Relaxed structures: amorphous Sn64Si22Zn8In6 oxide

A learned potential made each cell by melting and quenching, and DFT then relaxed it at 0 K.

A cell of the glass, with its volume free (In2O66Si8Sn22Zn3), relaxed in r2SCAN+rVV10:
101
Lattice="10.8958 0 0 0 10.8958 0 0 0 10.8958" pbc="T T T"
O 3.717 3.797 0.064
O 10.142 6.348 0.121
O 10.296 9.183 0.235
In 4.167 5.858 0.316
O 1.721 2.086 0.692
Si 0.901 8.976 0.704
O 6.209 3.607 0.882
O 10.502 3.582 0.911
O 4.119 7.742 0.895
O 7.911 7.857 1.123
Si 4.692 3.307 1.325
O 1.422 10.436 1.302
Sn 3.219 0.419 1.389
Sn 8.297 3.255 1.396
O 4.508 1.807 1.748
Si 0.733 2.765 1.857
Zn 10.151 5.935 1.923
O 1.048 8.118 2.092
O 7.784 10.372 2.144
O 8.379 4.983 2.342
O 4.242 4.463 2.414
Si 7.602 8.77 2.406
O 1.694 3.79 2.675
O 3.66 9.752 2.674
O 10.621 2.018 2.879
O 7.788 2.123 2.884
O 6.146 8.438 3.006
Si 7.388 0.618 3.264
O 2.23 0.947 3.282
Sn 1.701 9.674 3.31
Si 2.975 4.387 3.492
O 5.851 0.472 3.695
O 10.388 5.894 3.746
O 8.602 8.271 3.686
O 2.614 5.86 3.962
In 8.06 6.128 3.999
Sn 5.117 9.588 4.23
O 10.879 10.307 4.163
O 8.447 0.278 4.503
O 6.09 6.065 4.63
Sn 10.248 1.328 4.731
O 3.446 3.379 4.696
Sn 0.96 6.578 4.831
O 1.839 8.379 4.813
Sn 2.966 1.492 5.061
O 3.41 10.427 5.197
Sn 9.382 9.405 5.293
O 4.332 7.916 5.429
O 9.625 3.001 5.682
O 6.381 3.126 5.813
Si 5.205 6.582 5.821
O 1.129 1.779 5.917
O 8.418 5.558 5.949
O 10.435 7.691 5.851
O 6.096 9.836 5.96
O 1.185 5.278 6.387
O 9.92 0.207 6.507
O 4.181 5.456 6.474
Sn 2.9 9.001 6.482
O 4.101 1.619 6.725
Sn 8.037 3.713 6.709
O 8.26 8.53 6.732
Zn 0.207 3.714 6.769
Sn 4.848 3.522 6.985
O 6.009 7.037 7.216
Sn 9.262 6.798 7.274
O 1.977 7.542 7.404
O 1.448 10.074 7.405
Sn 6.59 9.175 7.741
Sn 0.519 0.867 7.827
Sn 2.507 5.721 7.899
O 6.549 4.702 7.978
O 9.716 4.856 7.965
O 3.101 3.828 8.056
O 4.087 9.558 8.11
O 8.042 2.463 8.311
O 6.361 0.175 8.49
Sn 4.404 0.673 8.615
O 0.432 2.813 8.56
Zn 0.84 8.719 8.626
Si 6.32 6.414 8.794
O 10.285 7.598 8.762
O 5.155 2.559 8.939
O 7.943 6.721 8.93
O 2.467 1.188 8.982
O 10.246 0.407 9.334
Sn 8.292 0.629 9.311
O 3.623 6.626 9.276
O 8.091 9.504 9.303
O 5.868 8.026 9.367
Sn 2.187 3.025 9.731
Sn 6.758 3.481 9.715
O 1.397 4.942 9.707
Sn 10.283 4.688 9.899
Sn 3.949 8.591 10.024
O 5.887 5.485 10.085
Sn 8.973 7.962 10.334
O 1.863 8.679 10.291
O 8.421 4.276 10.498
O 4.153 10.623 10.572
O 7.694 1.778 10.832

A cell of the glass, with its volume free (In2O64Si7Sn22Zn3), relaxed in r2SCAN+rVV10:
98
Lattice="10.7227 0 0 0 10.7227 0 0 0 10.7227" pbc="T T T"
O 1.188 8.873 0.092
O 5.326 3.47 0.233
O 2.294 3.923 0.331
Sn 6.088 5.413 0.345
O 9.338 0.087 0.35
O 6.35 7.412 0.536
In 7.75 9.226 0.591
Sn 3.627 2.434 0.793
O 0.936 6.026 0.833
O 3.947 6.042 0.831
Sn 0.123 4.127 0.874
Zn 1.053 0.308 1.033
O 7.799 2.169 1.053
O 10.609 2.158 1.095
Si 9.184 1.394 1.33
O 9.143 4.882 1.501
Sn 0.298 7.866 1.625
Sn 4.882 8.15 1.717
O 2.782 0.996 1.833
O 9.114 8.34 1.934
O 6.453 4.962 2.219
Sn 2.632 5.35 2.247
O 6.432 9.43 2.227
O 3.809 3.688 2.499
O 2.024 7.362 2.514
O 0.77 9.744 2.598
O 1.122 4.029 2.712
O 9.34 0.87 2.867
O 5.297 1.54 2.913
O 3.697 9.259 2.977
Sn 5.656 3.449 3.283
Sn 8.346 5.168 3.25
O 4.599 6.881 3.311
O 7.341 6.986 3.378
Sn 3.794 0.438 3.506
O 7.634 3.246 3.59
Sn 7.848 8.919 3.691
O 10.167 6.125 3.791
Sn 2.883 7.71 4.248
O 2.47 5.646 4.33
O 7.553 0.049 4.426
Sn 0.356 10.2 4.478
O 2.117 0.985 4.601
Sn 8.705 1.8 4.551
Sn 0.732 4.615 4.592
O 9.671 8.679 4.678
O 9.726 3.559 4.913
O 5.566 4.588 4.905
Sn 5.939 6.659 4.951
O 4.612 10.441 5.247
O 7.945 5.661 5.371
O 6.661 8.524 5.351
O 1.884 9.105 5.429
O 10.205 0.84 5.525
Sn 9.588 6.854 5.661
O 4.035 7.637 5.828
Si 2.282 1.934 5.941
O 7.196 2.014 5.97
O 1.287 3.182 6.026
Sn 6.489 0.032 6.129
O 3.835 2.377 6.063
O 0.289 5.62 6.309
In 6.862 4.036 6.608
Sn 3.686 9.365 6.79
Zn 10.304 3.772 6.932
O 5.783 6.022 6.897
O 9.457 7.821 7.32
O 2.154 1.051 7.367
O 7.702 10.076 7.459
O 4.832 0.193 7.663
O 8.686 4.449 7.692
Sn 4.144 2.227 8.067
O 5.953 2.983 8.24
Si 5.665 6.951 8.205
O 4.857 8.362 8.183
O 10.642 10.613 8.185
O 3.048 3.86 8.42
Si 1.383 0.26 8.628
O 2.391 9.56 8.553
O 7.158 7.262 8.655
Si 8.733 7.56 8.703
Sn 8.81 0.074 8.916
O 8.47 1.993 8.925
O 2.415 7.06 9.212
Si 8.97 4.75 9.275
O 5.061 5.872 9.303
O 9.33 6.315 9.537
Zn 5.098 10.133 9.516
O 8.932 8.854 9.636
O 10.328 3.976 9.664
Sn 3.095 5.305 9.72
O 4.355 1.374 9.931
Si 2.487 8.51 9.916
O 1.656 0.955 10.013
Sn 6.838 2.308 10.024
O 7.536 4.433 10.018
O 6.809 0.055 10.091
O 3.886 8.934 10.718

A cell of the glass, with its volume free (In2O65Si8Sn22Zn2), relaxed in r2SCAN+rVV10:
99
Lattice="10.8238 0 0 0 10.8238 0 0 0 10.8238" pbc="T T T"
O 0.984 8.959 0.053
O 5.18 0.64 0.265
O 4.52 6.261 0.317
O 6.398 9.01 0.346
O 3.43 8.965 0.387
O 9.209 8.416 0.568
O 9.946 5.539 0.762
Sn 3.442 1.553 0.884
O 10.259 0.415 1.017
Si 8.578 4.689 0.97
O 1.49 7.018 1.337
O 2.576 4.627 1.441
Si 2.25 8.494 1.429
Zn 8.626 1.538 1.47
In 0.688 3.636 1.54
O 4.665 2.942 1.614
O 7.354 5.476 1.676
O 9.108 3.403 1.841
Sn 5.83 10.332 1.919
Sn 9.895 9.571 2.064
O 1.849 1.826 2.173
O 3.814 0.003 2.25
O 1.285 9.503 2.446
O 8.019 10.358 2.493
O 3.352 7.9 2.669
Sn 3.041 5.896 2.912
Si 6.577 5.405 3.117
O 5.096 6.032 3.161
O 6.077 1.051 3.322
O 0.313 4.375 3.403
O 5.935 8.941 3.351
Sn 2.296 0.346 3.507
Sn 4.887 2.863 3.517
O 8.974 1.626 3.585
O 6.559 3.855 3.641
O 9.893 8.495 3.715
Sn 9.762 3.319 4.218
O 3.33 4.173 4.159
O 7.619 6.11 4.172
O 1.541 6.694 4.153
O 0.538 0.118 4.456
Sn 7.635 0.429 4.461
O 3.602 1.66 4.537
Zn 8.103 8.036 4.557
Sn 4.485 8.369 4.568
O 2.729 9.558 4.728
Sn 0.783 8.811 4.765
O 0.424 2.646 5.488
O 3.642 6.904 5.584
O 7.766 9.677 5.606
O 8.492 3.803 5.74
Si 2.064 6.54 5.73
Sn 2.303 3.355 5.796
O 6.648 1.718 5.943
O 6.241 7.495 5.915
O 5.04 9.855 5.94
O 9.029 7.072 6.138
O 9.078 1.256 6.211
Sn 7.395 5.826 6.24
In 4.508 0.944 6.327
Sn 0.216 0.79 6.415
O 1.757 5.129 6.366
O 1.135 7.684 6.418
O 10.521 9.66 6.402
O 5.888 4.555 6.476
O 2.277 1.199 6.593
Si 8.009 2.425 6.562
O 3.971 3.035 6.946
Sn 6.385 9.037 7.205
Sn 9.786 8.221 7.589
Si 5.003 4.09 7.743
O 8.085 2.747 8.136
O 1.572 3.323 8.092
O 7.716 5.461 8.173
O 4.376 0.796 8.408
O 0.598 0.889 8.417
O 7.868 8.271 8.423
O 6.906 10.638 8.438
O 4.149 5.202 8.539
O 4.955 8.374 8.453
Sn 2.557 1.67 8.631
O 10.04 4.366 8.588
Si 8.454 4.216 8.829
O 5.753 3.195 8.896
O 10.582 7.031 8.859
O 9.768 9.851 9.093
Si 0.633 4.002 9.234
Sn 6.109 1.342 9.46
O 1.429 5.313 9.862
Sn 7.998 9.632 9.992
O 3.331 2.879 10.145
Sn 0.398 10.742 10.15
O 2.282 0.56 10.342
Sn 4.849 7.99 10.312
O 8.061 4.072 10.388
Sn 3.368 4.876 10.359
O 0.428 2.937 10.463
O 7.754 0.791 10.679
Sn 0.045 7.103 10.751

A cell of the glass, with its volume free (In2O64Si7Sn22Zn3), relaxed in r2SCAN+rVV10:
98
Lattice="10.8577 0 0 0 10.8577 0 0 0 10.8577" pbc="T T T"
O 1.647 2.201 0.108
O 3.812 10.474 0.141
O 2.567 4.813 0.206
O 6.662 4.03 0.767
Sn 9.75 6.185 0.814
O 4.485 5.833 1.114
Sn 5.228 9.418 1.333
O 8.272 1.71 1.419
O 4.166 3.016 1.408
O 0.217 4.806 1.441
Si 3.534 4.521 1.523
O 0.139 7.555 1.472
Sn 6.22 2.202 1.632
Sn 6.502 5.965 1.639
O 9.374 9.563 1.628
O 6.393 7.919 1.931
O 6.073 0.204 2.226
Si 10.73 8.982 2.176
O 1.275 9.83 2.225
Zn 8.017 10.663 2.221
O 8.421 5.916 2.368
O 3.758 8.892 2.541
O 2.784 4.936 2.933
O 1.12 2.481 2.994
Si 2.616 9.838 3.16
Sn 0.714 4.358 3.339
O 5.667 5.156 3.304
O 3.113 0.472 3.489
O 6.646 2.484 3.553
O 9.629 3.986 3.845
O 10.555 8.777 3.843
O 8.774 0.496 3.936
Zn 8.791 2.355 4.019
O 0.084 6.161 4.158
Sn 8.919 5.837 4.286
O 4.029 3.068 4.361
Sn 2.167 1.885 4.516
Sn 4.169 5.217 4.586
Si 5.534 2.575 4.724
O 2.322 9.138 4.68
O 8.373 7.683 4.759
Sn 9.822 10.203 5.109
O 2.783 6.709 5.162
Sn 0.885 7.67 5.194
O 0.554 0.655 5.35
O 1.573 3.866 5.285
O 5.425 1.222 5.597
O 6.098 3.803 5.646
O 5.483 6.684 5.627
O 5.379 9.373 5.566
O 8.315 5.227 6.025
Sn 3.832 8.266 5.986
Sn 6.997 8.303 5.974
O 8.315 2.519 6.09
O 8.096 10 6.173
Zn 7.305 0.859 6.27
O 2.771 1.295 6.374
Si 7.543 3.886 6.45
O 0.056 9.081 6.4
O 3.898 4.791 6.628
O 0.661 6.504 6.924
Sn 1.887 4.724 7.104
Sn 1.355 10.823 7.112
O 2.499 9.155 7.353
Sn 4.435 1.263 7.472
Sn 5.494 5.932 7.537
O 7.013 7.393 7.796
O 6.384 1.647 7.89
O 6.952 4.404 7.898
O 4.284 7.576 7.86
O 10.537 0.323 8.039
O 5.183 10.347 8.345
O 1.017 3.518 8.364
O 2.34 5.894 8.715
O 2.718 0.365 8.772
Sn 0.808 7.29 8.835
O 4.099 2.695 8.881
O 8.289 9.94 8.853
Sn 3.634 9.35 9.214
Si 9.865 10.303 9.223
Sn 6.78 0.364 9.417
O 5.167 5.386 9.416
O 10.551 8.835 9.405
In 6.164 3.462 9.588
O 7.921 1.998 9.734
In 7.2 8.108 9.766
O 10.724 5.866 9.903
O 2.297 8.041 10.05
Sn 3.639 6.43 10.181
Sn 0.825 3.912 10.334
O 4.913 8.086 10.358
O 9.86 0.463 10.504
Sn 3.39 1.568 10.499
O 5.555 1.59 10.645
O 9.869 3.245 10.686
O 7.914 6.489 10.802
O 6.757 9.836 10.844
Si 9.103 1.871 10.856

A cell of the glass, with its volume free (In2O66Si8Sn22Zn3), relaxed in r2SCAN+rVV10:
101
Lattice="10.8629 0 0 0 10.8629 0 0 0 10.8629" pbc="T T T"
Sn 6.944 0.269 0.133
Sn 6.505 3.504 0.107
Si 6.557 6.946 0.212
O 5.961 5.406 0.436
O 0.803 7.852 0.368
Sn 3.793 0.444 0.941
Sn 9.512 2.794 0.858
O 3.676 6.757 0.917
Si 1.107 9.323 0.893
O 8.581 0.938 0.978
O 2.646 9.697 1.06
O 2.833 2.131 1.345
Sn 0.252 6.158 1.257
O 5.819 1.696 1.391
O 6.399 7.826 1.523
O 7.763 3.506 1.847
O 10.338 4.351 1.814
O 8.451 9.41 1.945
Si 3.291 6.148 2.354
O 9.455 6.66 2.426
O 0.408 9.481 2.415
O 4.86 10.518 2.542
O 10.26 1.73 2.561
O 1.696 6.241 2.599
O 3.972 4.67 2.681
Sn 9.336 0.019 2.825
Sn 7.817 7.84 2.977
Sn 8.655 4.858 3.065
O 1.779 3.423 3.281
Sn 5.85 1.306 3.436
O 4.064 7.081 3.465
O 7.146 6.007 3.583
Si 3.285 3.59 3.729
Sn 4.311 9.039 3.872
O 7.698 0.27 4.034
O 4.074 2.147 3.953
Si 1.011 9.504 3.963
O 2.553 10.011 3.988
In 0.277 2.587 4.236
O 6.213 8.426 4.192
O 6.842 2.694 4.444
O 9.474 3.824 4.514
O 10.85 10.701 4.477
Zn 5.438 6.203 4.641
O 0.799 8.218 4.897
O 8.672 8.605 4.874
O 5.29 10.748 5.015
O 3.339 4.362 5.2
O 9.606 6.076 5.406
Sn 7.019 9.678 5.545
O 1.669 1.667 5.68
O 4.111 8.22 5.811
In 3.595 0.617 5.9
O 0.566 4.119 5.941
O 9.876 1.781 6.026
Sn 7.89 2.021 5.974
Si 9.86 4.636 6.108
O 5.876 5.341 6.196
Sn 10.124 7.769 6.177
Sn 0.331 0.357 6.537
Sn 2.334 3.432 6.615
O 8.328 4.037 6.576
O 2.103 10.079 6.721
O 7.734 0.19 6.839
O 10.147 9.615 7.046
Si 6.751 4.414 7.102
Sn 2.671 8.054 7.092
O 3.711 2.196 7.234
O 6.399 2.802 7.195
O 6.741 8.751 7.35
O 0.922 7.156 7.389
O 10.141 5.038 7.798
O 4.781 10.8 7.827
O 9.083 7.549 8.04
Sn 8.524 9.543 8.266
Zn 5.19 1.786 8.425
O 3.04 6.149 8.408
O 0.898 0.734 8.456
O 1.713 3.646 8.51
O 6.935 5.087 8.569
Zn 2.781 10.723 8.607
Sn 1.076 5.567 8.792
O 3.334 8.805 8.831
Sn 5.356 9.188 8.887
O 9.294 0.328 9.211
Sn 8.75 5.707 9.169
Si 10.769 0.677 9.751
O 6.568 1.846 9.804
O 5.497 7.337 9.821
O 7.265 9.554 9.785
O 3.279 1.183 9.872
O 4.465 3.765 10.059
Sn 4.056 5.774 10.142
O 10.53 5.774 10.186
O 8.474 3.827 10.265
Sn 2.475 2.948 10.417
O 0.141 2.144 10.49
O 8.084 6.866 10.614
O 2.053 4.934 10.699
O 5.146 10.277 10.703
O 0.377 10.403 10.798

A cell of the glass, with its volume free (In2O64Si7Sn22Zn3), relaxed in r2SCAN+rVV10:
98
Lattice="10.8306 0 0 0 10.8306 0 0 0 10.8306" pbc="T T T"
Sn 4.765 0.018 0.083
O 6.718 4.073 0.097
O 6.554 9.855 0.138
O 0.357 2.134 0.161
Si 1.073 3.619 0.186
Si 9.049 4.753 0.25
O 10.774 4.868 0.153
Si 7.258 8.37 0.436
O 5.712 1.731 0.476
O 6.072 7.229 0.514
Zn 9.278 1.781 0.612
O 9.457 10.73 0.618
Zn 0.65 6.56 0.708
O 1.219 9.789 0.845
Si 2.657 8.825 0.911
O 4.467 4.989 1.083
O 8.541 6.029 1.058
O 8.968 3.482 1.324
Sn 5.587 3.337 1.674
O 1.614 3.852 1.716
O 3.492 10.421 1.71
O 8.181 8.549 1.822
Sn 10.206 9.418 1.841
O 10.593 7.49 2.085
O 3.124 7.863 2.092
In 4.86 6.756 2.232
O 1.745 1.389 2.547
O 4.344 1.984 2.571
O 7.122 2.017 2.711
Si 3.217 0.779 2.789
Si 1.367 2.914 3.02
Sn 8.727 6.838 2.95
O 6.486 4.462 3.091
O 5.656 10.265 3.157
Sn 8.398 3.492 3.281
O 6.673 7.124 3.473
O 10.651 10.332 3.474
O 10.643 2.933 3.577
O 9.153 5.175 3.89
O 3.967 5.81 3.856
Sn 5.834 1.184 4.009
O 2.284 3.353 4.261
O 3.525 0.515 4.373
Sn 6.256 8.849 4.404
O 7.9 9.951 4.355
O 9.625 7.657 4.665
O 4.315 8.29 4.665
In 5.464 4.782 4.938
Si 3.39 6.986 4.893
O 5.011 2.787 5.032
O 1.815 7.175 4.967
Sn 9.667 9.664 5.038
O 8.529 2.654 5.069
Sn 3.138 2.115 5.614
Sn 10.671 3.142 5.639
O 6.387 0.74 5.891
O 1.149 1.537 5.865
O 0.675 4.892 6.044
Sn 0.165 6.903 6.148
O 9.686 0.484 6.285
O 6.739 5.636 6.279
O 4.009 6.229 6.287
O 6.423 8.676 6.432
O 0.226 9.091 6.38
Sn 8.097 1.62 6.787
O 3.055 3.501 7.092
O 3.766 0.928 7.158
Sn 0.643 0.049 7.284
O 9.527 3.163 7.294
Zn 2.34 5.219 7.251
O 9.409 6.439 7.274
Sn 5.565 7.051 7.366
Sn 5.444 10.475 7.351
O 6.994 3.088 7.695
Sn 8.232 4.925 7.683
O 1.55 6.883 7.771
O 4.435 8.783 7.888
O 7.537 10.707 7.873
O 1.289 1.578 8.485
O 1.883 9.869 8.635
Sn 3.156 2.414 8.78
O 6.713 6.084 8.757
Sn 2.753 8.065 8.867
O 4.115 6.473 8.953
O 10.325 10.62 9.008
O 5.396 0.702 9.075
O 4.781 3.557 9.294
Sn 6.48 2.475 9.561
O 8.764 4.45 9.552
Sn 8.432 10.361 9.631
O 2.124 3.855 9.849
O 8.204 1.541 9.853
O 8.307 8.393 10.007
Sn 5.361 5.444 10.14
Sn 1.136 0.385 10.156
O 3.057 1.13 10.404
O 3.732 9.148 10.503
O 1.927 7.611 10.687
